Relaxed structures: R-3m LaCuO2(01-12) on Cmcm DyCl3(001)

2 cells of LaCuO2(01-12) on 2 of DyCl3(001), with [2-1-10] along [100]; the film is strained by −1.4% and −2.5% in the plane and +2.2% along its normal. The learned potential PET-MAD placed the film on the substrate, for up to three pairs of terminations. DFT then relaxed up to 6 Å on each side of the interface, with the rest of the substrate held and the rest of the film rigid, and the same atoms of each slab alone.

The interface (30 Cl, 12 Cu, 10 Dy, 12 La and 24 O atoms), relaxed in r2SCAN+rVV10:
88
Lattice="3.7769 0 0 0 11.7985 0 0 0 51.2" pbc="T T F"
Cl 1.886 3.868 6.571
Cl 3.775 9.767 6.571
Cl 1.887 1.003 8.11
Cl 3.775 6.902 8.11
Dy 3.773 2.907 8.245
Dy 1.885 8.806 8.245
Cl 1.886 4.179 9.788
Cl 3.775 10.078 9.788
Cl 0.001 1.736 10.903
Cl 1.89 7.636 10.903
Dy 1.888 3.03 12.471
Cl 0 4.886 12.471
Dy 0 8.929 12.471
Cl 1.888 10.785 12.471
Cl 0 1.742 14.023
Cl 1.888 7.641 14.023
Cl 1.888 4.157 15.15
Cl 0 10.056 15.15
Cl 1.888 1.013 16.703
Dy 0 2.869 16.703
Cl 0 6.913 16.703
Dy 1.888 8.768 16.703
Cl 1.888 4.157 18.255
Cl 0 10.056 18.255
Cl 0 1.742 19.382
Cl 1.888 7.641 19.382
Dy 1.888 3.03 20.934
Cl 0 4.886 20.934
Dy 0 8.929 20.934
Cl 1.888 10.785 20.934
Cl 0.121 1.753 22.519
Cl 1.764 7.651 22.518
Cl 2.064 4.177 23.599
Cl 3.6 10.077 23.6
Cl 2.223 1.127 25.214
Cl 3.437 7.026 25.216
Dy 0.363 2.978 25.283
Dy 1.52 8.877 25.285
Cl 2.366 4.485 26.599
Cl 3.293 10.385 26.6
O 0.588 2.262 27.501
O 1.292 8.162 27.501
La 2.595 0.962 28.334
La 3.058 6.86 28.335
Cu 0.771 3.783 28.575
Cu 1.108 9.682 28.576
O 1.058 5.504 29.161
O 0.82 11.403 29.161
O 2.73 1.28 30.672
O 2.923 7.179 30.673
Cu 2.82 2.926 31.38
Cu 2.832 8.825 31.38
La 1.013 5.851 31.505
La 0.863 11.75 31.505
O 2.89 4.513 32.215
O 2.762 10.412 32.215
O 0.938 0.136 33.951
O 0.938 6.035 33.951
Cu 0.935 1.776 34.664
La 2.825 4.729 34.665
Cu 0.935 7.675 34.664
La 2.825 10.629 34.665
O 0.936 3.419 35.375
O 0.936 9.318 35.375
O 2.827 4.853 37.107
O 2.827 10.752 37.107
Cu 2.824 0.594 37.82
La 0.937 3.547 37.821
Cu 2.824 6.493 37.82
La 0.937 9.447 37.821
O 2.825 2.237 38.531
O 2.825 8.137 38.531
O 0.938 3.726 40.238
O 0.938 9.625 40.238
La 2.823 2.42 40.967
Cu 0.936 5.352 40.982
La 2.823 8.319 40.967
Cu 0.936 11.251 40.982
O 0.937 1.089 41.715
O 0.937 6.988 41.715
O 2.826 2.624 43.345
O 2.826 8.524 43.345
Cu 2.825 4.302 43.948
Cu 2.825 10.201 43.948
La 0.936 1.228 44.066
La 0.936 7.127 44.066
O 2.826 0.042 44.639
O 2.826 5.941 44.639

The strained slab of R-3m LaCuO2(01-12) alone (12 Cu, 12 La and 24 O atoms), relaxed in r2SCAN+rVV10:
48
Lattice="3.7769 0 0 0 11.7985 0 0 0 30.24" pbc="T T F"
O 0.934 2.248 6.674
O 0.932 8.148 6.675
La 2.822 1.068 7.284
La 2.82 6.966 7.284
Cu 0.934 3.887 7.365
Cu 0.934 9.786 7.366
O 0.933 5.558 7.984
O 0.935 11.458 7.983
O 2.823 1.231 9.63
O 2.821 7.13 9.63
Cu 2.823 2.862 10.358
La 0.933 5.79 10.386
Cu 2.822 8.762 10.357
La 0.934 11.689 10.385
O 2.822 4.478 11.111
O 2.823 10.377 11.11
O 0.934 0.087 12.832
O 0.934 5.986 12.832
Cu 0.932 1.727 13.545
La 2.821 4.68 13.545
Cu 0.932 7.626 13.545
La 2.821 10.58 13.545
O 0.932 3.37 14.255
O 0.932 9.269 14.255
O 2.823 4.804 15.988
O 2.823 10.704 15.988
Cu 2.82 0.545 16.701
La 0.933 3.499 16.701
Cu 2.82 6.444 16.701
La 0.933 9.398 16.701
O 2.821 2.188 17.411
O 2.821 8.088 17.411
O 0.934 3.677 19.119
O 0.934 9.576 19.119
La 2.82 2.371 19.847
La 2.82 8.27 19.847
Cu 0.932 5.303 19.862
Cu 0.932 11.202 19.862
O 0.933 1.04 20.596
O 0.933 6.939 20.596
O 2.823 2.575 22.225
O 2.823 8.475 22.225
Cu 2.821 4.253 22.828
Cu 2.821 10.152 22.828
La 0.932 1.179 22.946
La 0.932 7.078 22.946
O 2.822 5.893 23.52
O 2.822 11.792 23.52
